Relaxed structures from a DFT study of Mo (Im-3m); in shear on (112) along [11-1]

They can include metastable forms, forms that only their symmetry keeps from distorting, and reference structures, such as a clean host or a free molecule. Many lattices were held, and may come from another functional.

The crystal (Mo), relaxed in r2SCAN with its shear strain held at 1.4% and its other strains free:
{"group": "C2/m", "cell": {"a": 3.134, "b": 4.449, "c": 2.729, "beta": 124.67}, "sites": [["Mo", "2a", 0, 0, 0]]}

The crystal (Mo), relaxed in r2SCAN with its shear strain held at 3.5% and its other strains free:
{"group": "C2/m", "cell": {"a": 3.111, "b": 4.44, "c": 2.726, "beta": 123.73}, "sites": [["Mo", "2a", 0, 0, 0]]}

The crystal (Mo), relaxed in r2SCAN with its shear strain held at 7% and its other strains free:
{"group": "C2/m", "cell": {"a": 3.076, "b": 4.427, "c": 2.718, "beta": 122.05}, "sites": [["Mo", "2a", 0, 0, 0]]}

The crystal (Mo), relaxed in r2SCAN with its shear strain held at 10.5% and its other strains free:
{"group": "C2/m", "cell": {"a": 3.046, "b": 4.418, "c": 2.705, "beta": 120.23}, "sites": [["Mo", "2a", 0, 0, 0]]}

The crystal (Mo), relaxed in r2SCAN with its shear strain held at 14% and its other strains free:
{"group": "C2/m", "cell": {"a": 3.019, "b": 4.415, "c": 2.691, "beta": 118.36}, "sites": [["Mo", "2a", 0, 0, 0]]}

The crystal (Mo), relaxed in r2SCAN with its shear strain held at 17.5% and its other strains free:
{"group": "C2/m", "cell": {"a": 2.997, "b": 4.414, "c": 2.678, "beta": 116.46}, "sites": [["Mo", "2a", 0, 0, 0]]}

The crystal (Mo), relaxed in r2SCAN with its shear strain held at 21% and its other strains free:
{"group": "C2/m", "cell": {"a": 2.975, "b": 4.416, "c": 2.668, "beta": 114.59}, "sites": [["Mo", "2a", 0, 0, 0]]}

The crystal (Mo), relaxed in r2SCAN with its shear strain held at 24.5% and its other strains free:
{"group": "C2/m", "cell": {"a": 2.952, "b": 4.427, "c": 2.657, "beta": 112.74}, "sites": [["Mo", "2a", 0, 0, 0]]}

The crystal (Mo), relaxed in r2SCAN with its shear strain held at 28% and its other strains free:
{"group": "C2/m", "cell": {"a": 2.931, "b": 4.44, "c": 2.648, "beta": 110.88}, "sites": [["Mo", "2a", 0, 0, 0]]}

The crystal (Mo), relaxed in r2SCAN with its shear strain held at 31.5% and its other strains free:
{"group": "C2/m", "cell": {"a": 2.913, "b": 4.454, "c": 2.637, "beta": 108.99}, "sites": [["Mo", "2a", 0, 0, 0]]}

The crystal (Mo), relaxed in r2SCAN with its shear strain held at 38.5% and its other strains free:
{"group": "C2/m", "cell": {"a": 2.894, "b": 4.473, "c": 2.615, "beta": 105.08}, "sites": [["Mo", "2a", 0, 0, 0]]}

The crystal (Mo), relaxed in r2SCAN with its shear strain held at 42% and its other strains free:
{"group": "C2/m", "cell": {"a": 2.925, "b": 4.438, "c": 2.597, "beta": 102.86}, "sites": [["Mo", "2a", 0, 0, 0]]}

The crystal (Mo), relaxed in r2SCAN with its shear strain held at 35% and its other strains free:
{"group": "C2/m", "cell": {"a": 2.901, "b": 4.464, "c": 2.627, "beta": 107.06}, "sites": [["Mo", "2a", 0, 0, 0]]}

The crystal (Mo), relaxed in PBEsol with its shear strain held at 1.4% and its other strains free:
{"group": "C2/m", "cell": {"a": 3.113, "b": 4.421, "c": 2.711, "beta": 124.68}, "sites": [["Mo", "2a", 0, 0, 0]]}

The crystal (Mo), relaxed in PBEsol with its shear strain held at 3.5% and its other strains free:
{"group": "C2/m", "cell": {"a": 3.089, "b": 4.411, "c": 2.71, "beta": 123.77}, "sites": [["Mo", "2a", 0, 0, 0]]}

The crystal (Mo), relaxed in PBEsol with its shear strain held at 7% and its other strains free:
{"group": "C2/m", "cell": {"a": 3.053, "b": 4.4, "c": 2.702, "beta": 122.09}, "sites": [["Mo", "2a", 0, 0, 0]]}

The crystal (Mo), relaxed in PBEsol with its shear strain held at 10.5% and its other strains free:
{"group": "C2/m", "cell": {"a": 3.022, "b": 4.394, "c": 2.689, "beta": 120.29}, "sites": [["Mo", "2a", 0, 0, 0]]}

The crystal (Mo), relaxed in PBEsol with its shear strain held at 14% and its other strains free:
{"group": "C2/m", "cell": {"a": 2.995, "b": 4.392, "c": 2.676, "beta": 118.44}, "sites": [["Mo", "2a", 0, 0, 0]]}

The crystal (Mo), relaxed in PBEsol with its shear strain held at 17.5% and its other strains free:
{"group": "C2/m", "cell": {"a": 2.97, "b": 4.395, "c": 2.662, "beta": 116.54}, "sites": [["Mo", "2a", 0, 0, 0]]}

The crystal (Mo), relaxed in PBEsol with its shear strain held at 21% and its other strains free:
{"group": "C2/m", "cell": {"a": 2.947, "b": 4.4, "c": 2.65, "beta": 114.68}, "sites": [["Mo", "2a", 0, 0, 0]]}

The crystal (Mo), relaxed in PBEsol with its shear strain held at 24.5% and its other strains free:
{"group": "C2/m", "cell": {"a": 2.925, "b": 4.407, "c": 2.641, "beta": 112.83}, "sites": [["Mo", "2a", 0, 0, 0]]}

The crystal (Mo), relaxed in PBEsol with its shear strain held at 28% and its other strains free:
{"group": "C2/m", "cell": {"a": 2.903, "b": 4.425, "c": 2.629, "beta": 110.93}, "sites": [["Mo", "2a", 0, 0, 0]]}

The crystal (Mo), relaxed in PBEsol with its shear strain held at 31.5% and its other strains free:
{"group": "C2/m", "cell": {"a": 2.881, "b": 4.444, "c": 2.619, "beta": 109.05}, "sites": [["Mo", "2a", 0, 0, 0]]}

The crystal (Mo), relaxed in PBEsol with its shear strain held at 38.5% and its other strains free:
{"group": "C2/m", "cell": {"a": 2.85, "b": 4.486, "c": 2.593, "beta": 105.14}, "sites": [["Mo", "2a", 0, 0, 0]]}

The crystal (Mo), relaxed in PBEsol with its shear strain held at 42% and its other strains free:
{"group": "C2/m", "cell": {"a": 2.833, "b": 4.521, "c": 2.576, "beta": 103.14}, "sites": [["Mo", "2a", 0, 0, 0]]}

The crystal (Mo), relaxed in PBEsol with its shear strain held at 35% and its other strains free:
{"group": "C2/m", "cell": {"a": 2.865, "b": 4.462, "c": 2.606, "beta": 107.11}, "sites": [["Mo", "2a", 0, 0, 0]]}

The crystal (Mo), relaxed in RPBE with its shear strain held at 1.4% and its other strains free:
{"group": "C2/m", "cell": {"a": 3.158, "b": 4.484, "c": 2.75, "beta": 124.68}, "sites": [["Mo", "2a", 0, 0, 0]]}

The crystal (Mo), relaxed in RPBE with its shear strain held at 3.5% and its other strains free:
{"group": "C2/m", "cell": {"a": 3.134, "b": 4.475, "c": 2.748, "beta": 123.76}, "sites": [["Mo", "2a", 0, 0, 0]]}

The crystal (Mo), relaxed in RPBE with its shear strain held at 7% and its other strains free:
{"group": "C2/m", "cell": {"a": 3.098, "b": 4.463, "c": 2.74, "beta": 122.08}, "sites": [["Mo", "2a", 0, 0, 0]]}

The crystal (Mo), relaxed in RPBE with its shear strain held at 10.5% and its other strains free:
{"group": "C2/m", "cell": {"a": 3.067, "b": 4.457, "c": 2.728, "beta": 120.28}, "sites": [["Mo", "2a", 0, 0, 0]]}

The crystal (Mo), relaxed in RPBE with its shear strain held at 14% and its other strains free:
{"group": "C2/m", "cell": {"a": 3.039, "b": 4.456, "c": 2.715, "beta": 118.43}, "sites": [["Mo", "2a", 0, 0, 0]]}

The crystal (Mo), relaxed in RPBE with its shear strain held at 17.5% and its other strains free:
{"group": "C2/m", "cell": {"a": 3.014, "b": 4.458, "c": 2.701, "beta": 116.55}, "sites": [["Mo", "2a", 0, 0, 0]]}

The crystal (Mo), relaxed in RPBE with its shear strain held at 21% and its other strains free:
{"group": "C2/m", "cell": {"a": 2.991, "b": 4.462, "c": 2.691, "beta": 114.69}, "sites": [["Mo", "2a", 0, 0, 0]]}

The crystal (Mo), relaxed in RPBE with its shear strain held at 24.5% and its other strains free:
{"group": "C2/m", "cell": {"a": 2.968, "b": 4.473, "c": 2.681, "beta": 112.84}, "sites": [["Mo", "2a", 0, 0, 0]]}

The crystal (Mo), relaxed in RPBE with its shear strain held at 28% and its other strains free:
{"group": "C2/m", "cell": {"a": 2.946, "b": 4.489, "c": 2.671, "beta": 110.97}, "sites": [["Mo", "2a", 0, 0, 0]]}

The crystal (Mo), relaxed in RPBE with its shear strain held at 31.5% and its other strains free:
{"group": "C2/m", "cell": {"a": 2.927, "b": 4.505, "c": 2.66, "beta": 109.08}, "sites": [["Mo", "2a", 0, 0, 0]]}

The crystal (Mo), relaxed in RPBE with its shear strain held at 38.5% and its other strains free:
{"group": "C2/m", "cell": {"a": 2.902, "b": 4.538, "c": 2.637, "beta": 105.18}, "sites": [["Mo", "2a", 0, 0, 0]]}

The crystal (Mo), relaxed in RPBE with its shear strain held at 42% and its other strains free:
{"group": "C2/m", "cell": {"a": 2.949, "b": 4.481, "c": 2.619, "beta": 102.87}, "sites": [["Mo", "2a", 0, 0, 0]]}

The crystal (Mo), relaxed in RPBE with its shear strain held at 35% and its other strains free:
{"group": "C2/m", "cell": {"a": 2.913, "b": 4.519, "c": 2.65, "beta": 107.15}, "sites": [["Mo", "2a", 0, 0, 0]]}
